Relaxed structures from a DFT study of these cases:
- Ir (Fm-3m)
- pseudomorphic Ir on Pt(100)

They can include metastable forms and reference structures, such as a clean host or a free molecule. Learned potentials proposed many of the starting structures, and made any amorphous part.

Whole layers (IrPt9), relaxed in r2SCAN+rVV10 with the first 2 atoms held:
10
Lattice="2.7759 0 0 0 2.7759 0 0 0 37.7" pbc="T T F"
Pt 0 0 2
Pt 1.388 1.388 3.963
Pt 2.775 2.775 5.911
Pt 1.386 1.386 7.87
Pt 2.773 2.773 9.833
Pt 1.384 1.384 11.798
Pt 2.772 2.772 13.768
Pt 1.383 1.383 15.756
Pt 2.771 2.771 17.737
Ir 1.383 1.383 19.541

Whole layers (IrPt9), relaxed in PBEsol with the first 2 atoms held:
10
Lattice="2.7707 0 0 0 2.7707 0 0 0 37.6299" pbc="T T F"
Pt 0 0 1.996
Pt 1.385 1.385 3.955
Pt 0 0 5.9
Pt 1.386 1.386 7.855
Pt 0.001 0.001 9.814
Pt 1.387 1.387 11.776
Pt 0.002 0.002 13.74
Pt 1.387 1.387 15.72
Pt 0.002 0.002 17.696
Ir 1.387 1.387 19.499

Whole layers (IrPt9), relaxed in rev-vdW-DF2 with the first 2 atoms held:
10
Lattice="2.7964 0 0 0 2.7964 0 0 0 37.9786" pbc="T T F"
Pt 0 0 2.015
Pt 1.398 1.398 3.992
Pt 2.796 2.796 5.955
Pt 1.397 1.397 7.928
Pt 2.795 2.795 9.905
Pt 1.397 1.397 11.885
Pt 2.795 2.795 13.868
Pt 1.397 1.397 15.866
Pt 2.795 2.795 17.86
Ir 1.396 1.396 19.68

Whole layers (IrPt9), relaxed in RPBE with the first 2 atoms held:
10
Lattice="2.8235 0 0 0 2.8235 0 0 0 38.3462" pbc="T T F"
Pt 0 0 2.034
Pt 1.412 1.412 4.031
Pt 0 0 6.013
Pt 1.411 1.411 8.007
Pt 2.823 2.823 10.005
Pt 1.411 1.411 12.005
Pt 2.822 2.822 14.008
Pt 1.41 1.41 16.026
Pt 2.822 2.822 18.041
Ir 1.41 1.41 19.863

Whole layers (Ir2Pt9, net moment 0.9 μB), relaxed in r2SCAN+rVV10 with the first 2 atoms held:
11
Lattice="2.7759 0 0 0 2.7759 0 0 0 37.7" pbc="T T F"
Pt 0 0 2
Pt 1.388 1.388 3.963
Pt 0 0 5.913
Pt 1.387 1.387 7.875
Pt 2.775 2.775 9.84
Pt 1.387 1.387 11.803
Pt 2.774 2.774 13.766
Pt 1.386 1.386 15.743
Pt 2.774 2.774 17.744
Ir 1.386 1.386 19.689
Ir 2.774 2.774 21.41

Whole layers (Ir2Pt9), relaxed in PBEsol with the first 2 atoms held:
11
Lattice="2.7707 0 0 0 2.7707 0 0 0 37.6299" pbc="T T F"
Pt 0 0 1.996
Pt 1.385 1.385 3.955
Pt 0 0 5.902
Pt 1.386 1.386 7.86
Pt 0.001 0.001 9.82
Pt 1.387 1.387 11.779
Pt 0.002 0.002 13.739
Pt 1.387 1.387 15.709
Pt 0.002 0.002 17.705
Ir 1.387 1.387 19.645
Ir 0.002 0.002 21.368

Whole layers (Ir2Pt9), relaxed in rev-vdW-DF2 with the first 2 atoms held:
11
Lattice="2.7964 0 0 0 2.7964 0 0 0 37.9786" pbc="T T F"
Pt 0 0 2.015
Pt 1.398 1.398 3.992
Pt 0 0 5.957
Pt 1.398 1.398 7.933
Pt 0 0 9.912
Pt 1.398 1.398 11.889
Pt 2.796 2.796 13.867
Pt 1.398 1.398 15.857
Pt 2.796 2.796 17.872
Ir 1.398 1.398 19.826
Ir 2.796 2.796 21.56

Whole layers (Ir2Pt9), relaxed in RPBE with the first 2 atoms held:
11
Lattice="2.8235 0 0 0 2.8235 0 0 0 38.3462" pbc="T T F"
Pt 0 0 2.034
Pt 1.412 1.412 4.031
Pt 0 0 6.013
Pt 1.412 1.412 8.007
Pt 0 0 10.005
Pt 1.412 1.412 12.001
Pt 0 0 13.997
Pt 1.412 1.412 16.007
Pt 0 0 18.042
Ir 1.412 1.412 20.013
Ir 0 0 21.747

Whole layers (Ir3Pt9, net moment 0.9 μB), relaxed in r2SCAN+rVV10 with the first 2 atoms held:
12
Lattice="2.7759 0 0 0 2.7759 0 0 0 37.7" pbc="T T F"
Pt 0 0 2
Pt 1.388 1.388 3.963
Pt 0 0 5.913
Pt 1.388 1.388 7.876
Pt 2.775 2.775 9.842
Pt 1.387 1.387 11.805
Pt 2.775 2.775 13.768
Pt 1.387 1.387 15.739
Pt 2.775 2.775 17.731
Ir 1.387 1.387 19.66
Ir 2.775 2.775 21.517
Ir 1.387 1.387 23.288

Whole layers (Ir3Pt9), relaxed in PBEsol with the first 2 atoms held:
12
Lattice="2.7707 0 0 0 2.7707 0 0 0 37.6299" pbc="T T F"
Pt 0 0 1.996
Pt 1.385 1.385 3.955
Pt 0 0 5.901
Pt 1.385 1.385 7.859
Pt 0 0 9.82
Pt 1.385 1.385 11.779
Pt 2.77 2.77 13.739
Pt 1.385 1.385 15.706
Pt 2.77 2.77 17.694
Ir 1.385 1.385 19.619
Ir 2.77 2.77 21.476
Ir 1.385 1.385 23.247

Whole layers (Ir3Pt9), relaxed in rev-vdW-DF2 with the first 2 atoms held:
12
Lattice="2.7964 0 0 0 2.7964 0 0 0 37.9786" pbc="T T F"
Pt 0 0 2.015
Pt 1.398 1.398 3.992
Pt 0 0 5.956
Pt 1.398 1.398 7.931
Pt 0 0 9.911
Pt 1.398 1.398 11.888
Pt 2.796 2.796 13.866
Pt 1.398 1.398 15.851
Pt 2.796 2.796 17.857
Ir 1.398 1.398 19.798
Ir 2.796 2.796 21.665
Ir 1.398 1.398 23.448

Whole layers (Ir3Pt9), relaxed in RPBE with the first 2 atoms held:
12
Lattice="2.8235 0 0 0 2.8235 0 0 0 38.3462" pbc="T T F"
Pt 0 0 2.034
Pt 1.412 1.412 4.031
Pt 0 0 6.012
Pt 1.412 1.412 8.007
Pt 0 0 10.006
Pt 1.412 1.412 12.002
Pt 0 0 14
Pt 1.411 1.411 16.004
Pt 2.823 2.823 18.032
Ir 1.411 1.411 19.987
Ir 2.823 2.823 21.863
Ir 1.411 1.411 23.65

Whole layers (IrPt9), relaxed in r2SCAN+rVV10 with the first 2 atoms held:
10
Lattice="2.7759 0 0 0 2.7759 0 0 0 37.7" pbc="T T F"
Pt 0 0 2
Pt 1.388 1.388 3.963
Pt 0 0 5.909
Pt 1.388 1.388 7.865
Pt 2.776 2.776 9.828
Pt 1.388 1.388 11.798
Pt 2.775 2.775 13.784
Pt 1.387 1.387 15.764
Ir 2.775 2.775 17.637
Pt 1.387 1.387 19.465

Whole layers (IrPt9), relaxed in PBEsol with the first 2 atoms held:
10
Lattice="2.7707 0 0 0 2.7707 0 0 0 37.6299" pbc="T T F"
Pt 0 0 1.996
Pt 1.385 1.385 3.955
Pt 0 0 5.899
Pt 1.386 1.386 7.853
Pt 0 0 9.812
Pt 1.386 1.386 11.777
Pt 0 0 13.756
Pt 1.386 1.386 15.734
Ir 0.001 0.001 17.61
Pt 1.386 1.386 19.432

Whole layers (IrPt9), relaxed in rev-vdW-DF2 with the first 2 atoms held:
10
Lattice="2.7964 0 0 0 2.7964 0 0 0 37.9786" pbc="T T F"
Pt 0 0 2.015
Pt 1.398 1.398 3.992
Pt 0 0 5.953
Pt 1.398 1.398 7.924
Pt 0 0 9.901
Pt 1.398 1.398 11.885
Pt 2.796 2.796 13.882
Pt 1.398 1.398 15.876
Ir 2.796 2.796 17.763
Pt 1.398 1.398 19.604

Whole layers (IrPt9), relaxed in RPBE with the first 2 atoms held:
10
Lattice="2.8235 0 0 0 2.8235 0 0 0 38.3462" pbc="T T F"
Pt 0 0 2.034
Pt 1.412 1.412 4.031
Pt 0 0 6.009
Pt 1.412 1.412 8
Pt 0 0 9.996
Pt 1.412 1.412 11.999
Pt 0 0 14.017
Pt 1.412 1.412 16.032
Ir 0 0 17.928
Pt 1.412 1.412 19.777
